Relaxed structures from a DFT study of P substituting for Rh at the Σ5 (310)[001] symmetric tilt grain boundary in CsCl-type RhAl

They can include metastable forms and reference structures, such as a clean host or a free molecule. Learned potentials proposed many of the starting structures, and made any amorphous part.

A slab (Al78PRh77), relaxed in r2SCAN with the first 24 atoms held:
156
Lattice="8.9356 0 0 0 9.419 0 0 0 38.47" pbc="T T F"
Al 1.491 3.22 15.878
Al 4.47 3.22 15.878
Al 7.448 3.22 15.878
Rh 0.002 1.298 16.538
Rh 2.98 1.298 16.538
Rh 5.959 1.298 16.538
Al 1.491 6.065 16.52
Al 4.47 6.065 16.52
Al 7.448 6.065 16.52
Rh 0.002 4.334 17.822
Rh 2.98 4.334 17.822
Rh 5.959 4.334 17.822
Al 1.491 8.882 17.813
Al 4.47 8.882 17.813
Al 7.448 8.882 17.813
Rh 0.002 1.294 19.109
Rh 2.98 1.294 19.109
Rh 5.959 1.294 19.109
Al 1.491 6.041 19.126
Al 4.47 6.041 19.126
Al 7.448 6.041 19.126
Al 1.491 3.213 19.758
Al 4.47 3.213 19.758
Al 7.448 3.213 19.758
Al 4.444 3.216 6.486
Al 1.522 3.267 6.562
Al 7.516 3.305 6.567
Rh 0.012 1.485 7.329
Rh 2.975 1.414 7.355
Rh 5.974 1.5 7.361
P 7.51 5.957 7.519
Al 1.517 8.928 8.112
Al 4.484 8.933 8.082
Al 7.418 9.016 8.088
Rh 3.015 4.244 8.215
Rh 5.982 4.347 8.182
Rh 6.008 7.101 9.024
Rh 8.875 7.129 9.03
Al 1.488 2.414 9.138
Al 4.454 2.368 9.144
Al 7.464 2.41 9.148
Rh 2.978 7.108 9.101
Al 1.433 5.213 9.904
Al 7.504 5.169 10.033
Al 4.468 5.251 10.014
Rh 0.012 0.487 10.058
Rh 2.98 0.486 10.088
Rh 5.956 0.469 10.081
Al 1.507 7.979 10.937
Al 4.451 7.983 10.94
Al 7.45 7.985 10.934
Rh 0.008 3.312 11.008
Rh 2.976 3.323 11.008
Rh 5.954 3.309 10.998
Al 1.494 1.412 11.947
Al 4.465 1.415 11.946
Al 7.452 1.413 11.943
Rh 0.008 6.103 11.942
Rh 2.973 6.097 11.966
Rh 5.962 6.106 11.951
Rh 0.002 8.922 12.841
Al 1.491 4.204 12.881
Al 4.469 4.207 12.875
Al 7.45 4.2 12.881
Rh 2.98 8.923 12.859
Rh 5.96 8.92 12.851
Rh 0.003 2.337 13.829
Rh 2.982 2.344 13.818
Rh 5.959 2.341 13.814
Al 1.493 7.049 13.831
Al 4.466 7.047 13.829
Al 7.451 7.045 13.826
Al 1.491 0.434 14.752
Al 4.47 0.433 14.753
Al 7.448 0.434 14.751
Rh 0.002 5.097 14.772
Rh 2.981 5.091 14.781
Rh 5.96 5.093 14.774
Rh 2.98 7.95 15.736
Rh 5.961 7.949 15.727
Rh 0.001 7.951 15.725
Rh 0.001 7.935 19.902
Rh 2.98 7.934 19.902
Rh 5.958 7.934 19.903
Al 1.491 0.422 20.874
Al 4.47 0.421 20.873
Al 7.448 0.422 20.874
Rh 0.002 5.08 20.887
Rh 2.98 5.079 20.886
Rh 5.959 5.08 20.887
Rh 0.002 2.324 21.838
Rh 2.981 2.323 21.837
Rh 5.959 2.323 21.838
Al 1.492 7.028 21.795
Al 4.47 7.028 21.795
Al 7.448 7.028 21.795
Al 1.492 4.175 22.772
Al 4.47 4.175 22.772
Al 7.449 4.175 22.772
Rh 0.002 8.91 22.781
Rh 2.981 8.91 22.781
Rh 5.96 8.91 22.781
Al 1.492 1.391 23.69
Al 4.47 1.391 23.69
Al 7.449 1.391 23.69
Rh 0.003 6.086 23.698
Rh 2.981 6.086 23.698
Rh 5.96 6.086 23.698
Al 1.492 7.977 24.649
Al 4.471 7.978 24.649
Al 7.449 7.977 24.649
Rh 0.003 3.262 24.662
Rh 2.982 3.262 24.662
Rh 5.96 3.262 24.662
Rh 0.003 0.46 25.595
Rh 2.981 0.46 25.595
Rh 5.96 0.46 25.595
Al 1.492 5.153 25.598
Al 4.471 5.153 25.598
Al 7.449 5.153 25.598
Rh 0.003 7.05 26.518
Rh 2.981 7.05 26.519
Rh 5.96 7.05 26.519
Al 1.492 2.33 26.576
Al 4.471 2.33 26.576
Al 7.449 2.33 26.576
Rh 0.003 4.205 27.451
Rh 2.982 4.205 27.451
Rh 5.96 4.205 27.451
Al 1.492 8.97 27.481
Al 4.471 8.97 27.481
Al 7.449 8.97 27.481
Al 1.492 6.105 28.411
Al 4.471 6.105 28.411
Al 7.449 6.105 28.411
Rh 0.004 1.449 28.512
Rh 2.982 1.449 28.512
Rh 5.961 1.449 28.512
Rh 0.003 8.019 29.274
Rh 2.982 8.019 29.274
Rh 5.96 8.019 29.274
Al 1.492 3.329 29.483
Al 4.471 3.329 29.483
Al 7.449 3.329 29.483
Rh 0.003 5.222 30.193
Rh 2.981 5.222 30.193
Rh 5.96 5.222 30.193
Al 1.493 0.412 30.343
Al 4.471 0.412 30.344
Al 7.45 0.412 30.343
Al 1.492 6.962 31.217
Al 4.471 6.962 31.217
Al 7.45 6.962 31.217
Rh 0.004 8.767 31.981
Rh 2.982 8.767 31.982
Rh 5.961 8.767 31.981

A slab (Al78PRh77), relaxed in r2SCAN with the first 24 atoms held:
156
Lattice="8.9356 0 0 0 9.419 0 0 0 38.47" pbc="T T F"
Al 1.491 3.22 15.878
Al 4.47 3.22 15.878
Al 7.448 3.22 15.878
Rh 0.002 1.298 16.538
Rh 2.98 1.298 16.538
Rh 5.959 1.298 16.538
Al 1.491 6.065 16.52
Al 4.47 6.065 16.52
Al 7.448 6.065 16.52
Rh 0.002 4.334 17.822
Rh 2.98 4.334 17.822
Rh 5.959 4.334 17.822
Al 1.491 8.882 17.813
Al 4.47 8.882 17.813
Al 7.448 8.882 17.813
Rh 0.002 1.294 19.109
Rh 2.98 1.294 19.109
Rh 5.959 1.294 19.109
Al 1.491 6.041 19.126
Al 4.47 6.041 19.126
Al 7.448 6.041 19.126
Al 1.491 3.213 19.758
Al 4.47 3.213 19.758
Al 7.448 3.213 19.758
Al 1.486 3.048 6.439
Al 4.479 3.199 6.512
Al 7.438 3.164 6.498
Rh 5.952 1.384 7.347
Rh 8.918 1.341 7.366
Rh 2.996 1.405 7.371
P 1.434 6.128 7.601
Rh 0.069 4.283 8.125
Rh 2.929 4.34 8.121
Al 1.495 8.892 8.089
Al 4.463 8.903 8.106
Rh 5.977 4.255 8.2
Al 7.413 8.897 8.178
Al 1.49 2.381 9.119
Al 4.49 2.367 9.137
Al 7.433 2.37 9.133
Rh 2.929 7.083 9.092
Rh 5.923 7.131 9.156
Al 7.499 5.293 9.937
Al 4.468 5.208 9.989
Rh 2.974 0.448 10.084
Rh 0.006 0.461 10.084
Rh 5.961 0.476 10.1
Al 1.446 5.23 10.07
Al 1.457 7.962 10.93
Al 7.478 7.956 10.912
Rh 2.98 3.302 10.983
Rh 5.964 3.312 11.005
Rh 8.931 3.335 10.985
Al 4.481 7.986 10.986
Al 1.486 1.412 11.937
Al 4.468 1.409 11.945
Al 7.452 1.411 11.941
Rh 2.983 6.097 11.964
Rh 5.97 6.091 11.967
Rh 8.933 6.108 11.978
Al 1.49 4.201 12.882
Al 4.47 4.203 12.87
Al 7.45 4.202 12.878
Rh 0.001 8.919 12.85
Rh 2.975 8.918 12.86
Rh 5.965 8.921 12.865
Rh 0.002 2.34 13.81
Rh 2.98 2.341 13.813
Rh 5.958 2.343 13.817
Al 1.491 7.043 13.839
Al 4.475 7.047 13.833
Al 7.444 7.049 13.842
Al 1.489 0.435 14.751
Al 4.47 0.433 14.751
Al 7.45 0.435 14.752
Rh 0.001 5.084 14.794
Rh 2.982 5.091 14.777
Rh 5.957 5.091 14.779
Rh 2.98 7.95 15.733
Rh 5.959 7.95 15.74
Rh 0.003 7.953 15.73
Rh 0.001 7.934 19.902
Rh 2.98 7.934 19.903
Rh 5.958 7.934 19.903
Al 1.491 0.421 20.874
Al 4.469 0.422 20.874
Al 7.448 0.421 20.873
Rh 0.001 5.078 20.886
Rh 2.98 5.079 20.886
Rh 5.959 5.079 20.887
Rh 0.001 2.322 21.837
Rh 2.98 2.323 21.838
Rh 5.959 2.323 21.837
Al 1.491 7.028 21.795
Al 4.47 7.028 21.795
Al 7.448 7.028 21.795
Al 1.491 4.175 22.772
Al 4.47 4.175 22.772
Al 7.448 4.175 22.772
Rh 0.002 8.909 22.78
Rh 2.98 8.909 22.781
Rh 5.959 8.91 22.781
Al 1.491 1.391 23.69
Al 4.47 1.391 23.69
Al 7.448 1.39 23.69
Rh 0.002 6.085 23.697
Rh 2.981 6.085 23.698
Rh 5.959 6.085 23.698
Al 1.491 7.977 24.649
Al 4.47 7.977 24.649
Al 7.448 7.977 24.649
Rh 0.002 3.262 24.661
Rh 2.981 3.262 24.662
Rh 5.959 3.262 24.662
Rh 0.002 0.459 25.595
Rh 2.981 0.46 25.595
Rh 5.959 0.46 25.595
Al 1.491 5.153 25.598
Al 4.47 5.153 25.598
Al 7.448 5.153 25.598
Rh 0.002 7.049 26.518
Rh 2.98 7.049 26.518
Rh 5.959 7.05 26.518
Al 1.491 2.33 26.576
Al 4.47 2.33 26.576
Al 7.448 2.33 26.576
Rh 0.002 4.204 27.451
Rh 2.981 4.204 27.451
Rh 5.959 4.204 27.451
Al 1.491 8.97 27.48
Al 4.47 8.97 27.481
Al 7.448 8.97 27.481
Al 1.491 6.105 28.41
Al 4.47 6.105 28.41
Al 7.448 6.105 28.41
Rh 0.003 1.449 28.512
Rh 2.981 1.449 28.512
Rh 5.96 1.449 28.512
Rh 0.002 8.019 29.273
Rh 2.981 8.019 29.274
Rh 5.959 8.019 29.274
Al 1.491 3.329 29.483
Al 4.47 3.329 29.483
Al 7.448 3.329 29.483
Rh 0.001 5.222 30.192
Rh 2.98 5.222 30.192
Rh 5.958 5.222 30.192
Al 1.491 0.412 30.343
Al 4.47 0.412 30.343
Al 7.449 0.412 30.343
Al 1.491 6.962 31.217
Al 4.47 6.962 31.217
Al 7.448 6.962 31.217
Rh 0.002 8.767 31.981
Rh 2.981 8.767 31.981
Rh 5.959 8.767 31.982
